Relaxed point defects in K2ZnSe2 (Ibam)

Each is one defect in a periodic cell, named by the atoms that it adds and removes. Nearby atoms may have rearranged, and its site needn't be the most stable one. Unless it was free, the lattice is the bulk crystal's, which may come from another functional.

One Zn vacancy (K24Se24Zn11), relaxed in r2SCAN:
59
Lattice="-10.3695 6.5957 3.2255 10.3695 6.5957 -3.2255 0 13.1913 -12.9021" pbc="T T T"
K 8.518 18.014 -13.198
K 4.829 15.234 -12.869
Se 4.892 18.512 -12.933
Se 2.134 21.171 -12.865
K 1.124 17.946 -12.845
Se 0.701 14.656 -12.289
Zn -3.499 19.782 -11.284
Zn 3.499 19.782 -11.294
Se -0.701 14.656 -10.29
Se 5.713 14.619 -9.667
K -4.829 15.234 -9.71
K -1.124 17.946 -9.734
Se 2.215 18.363 -9.701
Se -2.134 21.171 -9.714
K 2.471 14.963 -9.591
Se -4.892 18.512 -9.645
K 1.241 21.623 -9.644
Se 1.599 11.584 -9.414
K -8.518 18.014 -9.381
Zn 0.311 13.06 -8.116
Zn 6.969 13.175 -8.073
Zn -3.434 19.791 -8.084
Se -1.316 11.962 -6.553
Se 2.109 7.923 -6.454
K -1.201 8.557 -6.511
K -4.606 11.328 -6.525
Se 5.628 11.801 -6.466
Se 1.304 14.618 -6.466
K 4.698 15.074 -6.456
K 1.21 17.9 -6.476
Se -2.104 18.4 -6.501
K 5.671 8.478 -6.446
Se -5.531 14.539 -6.446
K -2.206 15.124 -6.393
K -5.619 17.847 -6.423
K 2.351 11.217 -6.306
Zn 3.4 6.579 -4.829
Zn -6.892 13.165 -4.848
Zn 0 13.222 -4.838
K -2.351 11.217 -3.37
K 7.899 8.368 -3.311
K -1.21 4.709 -3.201
Se 2.104 5.208 -3.175
Se -2.109 7.923 -3.223
Se 4.657 8.023 -3.235
K 1.201 8.557 -3.165
K 4.606 11.328 -3.152
Se -5.628 11.801 -3.211
Se -1.304 14.618 -3.211
Se 1.316 11.962 -3.124
Zn -3.478 6.569 -1.603
Zn 3.434 6.6 -1.593
Zn -0.311 13.06 -1.561
Se -1.599 11.584 -0.263
K -8.163 8.529 -0.058
Se -2.215 5.172 0.025
Se -4.839 7.943 -0.005
K -1.241 8.431 -0.032
K -4.75 11.251 -0.028
